Relaxed point defects in Zn2CdBeTe4 (I-42m)

Each is one defect in a periodic cell, named by the atoms that it adds and removes. Nearby atoms may have rearranged, and its site needn't be the most stable one. Unless it was free, the lattice is the bulk crystal's, which may come from another functional.

One interstitial H atom (Be6Cd6HTe24Zn12, charge +1), loosely relaxed in r2SCAN+rVV10:
49
Lattice="3.0561 -9.1683 -5.9821 3.0561 9.1683 -5.9821 9.1683 -3.0561 5.9821" pbc="T T T"
Zn 6.123 -3.041 -9.031
Zn 5.998 3.189 -8.892
Zn 9.473 -0.389 -8.619
Te 4.715 -4.663 -7.516
Te 4.735 1.4 -7.468
Te 7.447 -1.398 -7.433
Be 6.138 -5.986 -6.076
Be 6.111 0.053 -5.963
Be 6.106 6.111 -5.987
Cd 9.186 -3.062 -5.936
Cd 9.15 3.081 -5.938
Te 4.543 -7.249 -4.669
Te 7.466 -4.711 -4.478
Te 13.573 -4.717 -4.475
Te 4.734 -1.336 -4.498
Te 10.851 -1.346 -4.482
Te 7.487 1.401 -4.472
Te 4.747 4.748 -4.503
H 5.664 -7.933 -3.582
Zn 9.187 -6.08 -3.028
Zn 6.111 -2.999 -2.994
Zn 12.213 -3.024 -2.976
Zn 9.175 0.031 -2.98
Zn 3.057 0.05 -3.014
Zn 6.12 3.089 -2.982
Te 10.564 -10.522 -1.473
Te 7.825 -7.74 -1.455
Te 4.455 -4.401 -1.484
Te 10.523 -4.399 -1.499
Te 1.719 -1.664 -1.509
Te 7.786 -1.64 -1.493
Te 4.421 1.722 -1.498
Te 10.55 1.711 -1.485
Te 7.797 4.464 -1.489
Cd 12.179 6.008 -0.057
Be 9.187 -9.16 0.024
Cd 12.217 -6.05 -0.006
Be 9.155 -3.022 -0.013
Cd 12.216 0.025 0.003
Cd 6.126 0.067 -0.018
Be 9.166 3.076 -0.011
Te 10.522 -7.723 1.479
Te 7.806 -4.41 1.483
Te 4.489 -1.69 1.452
Te 10.535 -1.653 1.48
Te 7.8 1.705 1.485
Zn 9.156 -6.07 3.004
Zn 6.154 -3.059 3
Zn 9.168 0.016 2.979

One interstitial H atom (Be6Cd6HTe24Zn12, charge -1), relaxed in r2SCAN+rVV10:
49
Lattice="3.0561 -9.1683 -5.9821 3.0561 9.1683 -5.9821 9.1683 -3.0561 5.9821" pbc="T T T"
Zn 6.165 -3.073 -9.061
Zn 6.1 2.997 -8.973
Te 4.773 -4.767 -7.638
Te 7.516 -1.411 -7.521
Te 4.712 1.338 -7.458
Cd 9.184 -3.106 -6.037
Be 6.15 -0.025 -6.022
Be 12.224 -0.039 -5.995
Cd 3.057 3.039 -5.96
Cd 3.204 -3.2 -5.929
Be 5.382 -5.381 -5.336
H 4.548 -4.557 -4.613
Te 4.705 -7.554 -4.474
Te 7.572 -4.749 -4.463
Te 13.632 -4.749 -4.549
Te 4.812 -1.38 -4.52
Te 10.868 -1.445 -4.521
Te 7.552 1.337 -4.544
Te 4.804 4.699 -4.531
Zn 6.153 -9.204 -3.027
Zn 9.235 -6.157 -2.981
Zn 6.188 -3.066 -3.01
Zn 12.239 -3.123 -2.992
Zn 3.198 0.025 -2.997
Zn 9.204 -0.047 -3.024
Zn 6.112 2.924 -3.004
Te 7.809 4.387 -1.553
Te 10.549 -10.566 -1.522
Te 7.809 -7.825 -1.51
Te 10.612 -4.509 -1.462
Te 4.452 -4.45 -1.527
Te 1.737 -1.695 -1.549
Te 7.854 -1.694 -1.483
Te 4.418 1.717 -1.481
Te 10.568 1.653 -1.517
Cd 0.035 -0.027 -0.071
Cd 6.106 0.024 -0.129
Cd 6.131 -6.112 -0.037
Be 3.092 -3.08 -0.04
Be 9.226 -3.097 -0.032
Be 9.184 3.034 -0.041
Te 4.476 -1.687 1.439
Te 7.805 1.647 1.434
Te 10.521 -7.835 1.485
Te 7.819 -4.451 1.463
Te 10.575 -1.737 1.489
Zn 9.16 -0.043 2.927
Zn 9.192 -6.126 2.972
Zn 6.122 -3.078 2.95

One interstitial H atom (Be12Cd12HTe48Zn24, atomic moments summing to 0.6 μB), relaxed in r2SCAN+rVV10:
97
Lattice="-9.1683 -9.1683 -5.9821 9.1683 -9.1683 -5.9821 6.1122 -6.1122 11.9642" pbc="T T T"
Zn -0.097 -15.17 -8.923
Te -1.351 -16.968 -7.467
Te 1.392 -13.598 -7.454
Cd -3.04 -15.293 -5.973
Cd 3.066 -15.308 -5.97
Be 0.012 -12.22 -5.969
Be 6.116 -12.237 -5.974
Cd -3.072 -9.162 -5.958
Cd 3.064 -9.171 -5.977
Te 4.75 -19.704 -4.488
Te 1.39 -16.984 -4.479
Te -1.332 -13.632 -4.49
Te 4.738 -13.605 -4.485
Te -4.658 -10.938 -4.474
Te 7.491 -10.871 -4.474
Te 1.38 -10.844 -4.48
Te -1.369 -7.49 -4.486
Te 4.751 -7.494 -4.488
H -6.611 -8.257 -3.697
Zn 3.072 -18.344 -2.978
Zn 0.023 -15.303 -2.982
Zn 6.113 -15.279 -2.984
Zn -2.987 -12.276 -2.971
Zn 3.063 -12.222 -2.989
Zn 9.181 -12.245 -2.981
Zn 0.004 -9.165 -2.983
Zn 6.131 -9.165 -2.986
Zn -3.051 -6.133 -2.988
Zn 3.071 -6.119 -2.99
Zn -5.912 -9.401 -2.774
Te 4.436 -16.653 -1.482
Te -4.415 -13.909 -1.476
Te 1.692 -13.908 -1.487
Te 7.793 -13.914 -1.484
Te -1.657 -10.552 -1.473
Te 4.45 -10.544 -1.489
Te 1.695 -7.795 -1.488
Te -1.681 -4.427 -1.5
Te 4.437 -4.445 -1.477
Te 10.537 -10.608 -1.43
Te -4.351 -7.801 -1.411
Cd 6.115 -18.345 -0.002
Be 3.06 -15.279 0.007
Be 9.167 -15.293 0
Cd 0.012 -12.239 0.012
Cd 6.117 -12.233 0.007
Be -2.991 -9.172 0.05
Be 3.076 -9.17 -0.001
Be 9.18 -9.182 0.02
Cd 0.012 -6.098 -0.026
Be 3.075 -3.084 0.027
Te 7.43 -22.431 1.16
Te 4.357 -19.944 1.492
Te 7.795 -16.666 1.494
Te 1.659 -16.626 1.497
Te -1.693 -13.902 1.499
Te 4.434 -13.907 1.501
Te 10.525 -13.929 1.502
Te 1.702 -10.545 1.481
Te 7.789 -10.546 1.501
Te -1.644 -7.757 1.499
Te 4.441 -7.795 1.499
Te 1.686 -4.445 1.502
Zn 3.015 -18.287 3.016
Zn 9.174 -18.335 2.994
Zn -0.016 -15.264 2.996
Zn 6.118 -15.285 2.995
Zn 12.208 -15.298 2.982
Zn -3.062 -12.217 2.995
Zn 3.056 -12.227 3
Zn 9.175 -12.223 2.998
Zn 6.114 -9.173 3.004
Zn 0.056 -9.109 2.951
Zn 3.077 -6.108 3.002
Te -1.36 -10.758 4.402
Te -1.344 -16.98 4.506
Te 4.736 -16.954 4.508
Te 10.854 -16.969 4.505
Te 1.359 -13.591 4.507
Te 7.495 -13.602 4.498
Te 13.563 -13.597 4.459
Te 4.737 -10.855 4.504
Te 10.846 -10.845 4.496
Te 1.412 -7.484 4.512
Te 7.494 -7.493 4.501
Be -0.022 -12.121 5.895
Be 6.119 -12.229 5.988
Be 12.218 -12.22 5.984
Cd 3.057 -9.192 6.016
Cd 9.171 -9.17 5.996
Be 6.116 -6.123 5.991
Cd 3.071 -3.097 6.031
Te 1.357 -10.872 7.486
Te 7.494 -10.856 7.48
Te 4.746 -7.497 7.484
Zn 6.126 -9.173 8.978
Cd 6.046 -6.191 11.887
